Relaxed surfaces of TiZn3 (Pm-3m)

Miller indices refer to the conventional cell with roughly a = 3.9 Å. A slab's termination, or an adsorbate's site, needn't be the most stable one. Unless it was free, the lattice is the bulk crystal's, which may come from another functional.

A (111) slab with H added as an adsorbate (1 H, 4 Ti and 12 Zn atoms, net moment 0.5 μB), relaxed in RPBE with the first 8 atoms held:
17
Lattice="5.6146 0 0 -2.8073 4.8624 0 0 0 21.5765" pbc="T T F"
Zn 0 1.692 5.963
Zn -1.342 4.016 5.963
Zn 1.342 4.016 5.963
Ti 2.807 1.621 6.355
Ti 0 0 8.113
Zn -1.36 2.457 8.475
Zn 1.36 2.457 8.475
Zn 0 4.812 8.475
Zn 1.357 0.784 10.59
Zn 4.247 0.79 10.619
Zn 2.807 3.295 10.59
Ti -0.005 3.245 10.914
Ti 2.748 1.655 12.731
Zn -1.527 4.123 13.021
Zn -0.026 1.627 13.13
Zn 1.386 4.071 13.13
H 4.052 0.902 13.92

A (111) slab with H added as an adsorbate (1 H, 4 Ti and 12 Zn atoms, net moment 0.9 μB), relaxed in RPBE with the first 8 atoms held:
17
Lattice="5.6146 0 0 -2.8073 4.8624 0 0 0 21.5765" pbc="T T F"
Zn 0 1.692 5.963
Zn -1.342 4.016 5.963
Zn 1.342 4.016 5.963
Ti 2.807 1.621 6.355
Ti 0 0 8.113
Zn -1.36 2.457 8.475
Zn 1.36 2.457 8.475
Zn 0 4.812 8.475
Zn 1.352 0.781 10.549
Zn 4.244 0.802 10.644
Zn 2.817 3.274 10.644
Ti 0.028 3.258 10.891
Ti 2.668 1.54 12.756
Zn -0.108 1.482 13.107
Zn -1.578 4.028 13.107
Zn 1.355 4.024 13.081
H 3.956 2.284 13.919

A (111) slab with OH added as an adsorbate (1 H, 1 O, 4 Ti and 12 Zn atoms, net moment 2.2 μB), relaxed in RPBE with the first 8 atoms held:
18
Lattice="5.6146 0 0 -2.8073 4.8624 0 0 0 21.5765" pbc="T T F"
Zn 0 1.692 5.963
Zn -1.342 4.016 5.963
Zn 1.342 4.016 5.963
Ti 2.807 1.621 6.355
Ti 0 0 8.113
Zn -1.36 2.457 8.475
Zn 1.36 2.457 8.475
Zn 0 4.812 8.475
Zn 1.405 0.814 10.618
Zn 4.213 0.813 10.618
Zn 2.808 3.241 10.624
Ti 0 3.243 10.804
Zn 0 1.542 12.917
Zn -1.466 4.094 12.914
Zn 1.464 4.094 12.915
Ti 2.807 1.632 13.073
O 2.807 1.72 14.889
H 2.807 2.16 15.746

A (111) slab (4 Ti and 12 Zn atoms), relaxed in RPBE with the first 8 atoms held:
16
Lattice="5.6146 0 0 -2.8073 4.8624 0 0 0 21.5765" pbc="T T F"
Zn 0 1.692 5.963
Zn -1.342 4.016 5.963
Zn 1.342 4.016 5.963
Ti 2.807 1.621 6.355
Ti 0 0 8.113
Zn -1.36 2.457 8.475
Zn 1.36 2.457 8.475
Zn 0 4.812 8.475
Zn 1.36 0.775 10.593
Zn 4.253 0.775 10.593
Zn 2.806 3.281 10.594
Ti -0.001 3.23 10.952
Ti 2.806 1.61 12.71
Zn -0.001 1.538 13.097
Zn -1.467 4.077 13.098
Zn 1.465 4.077 13.098
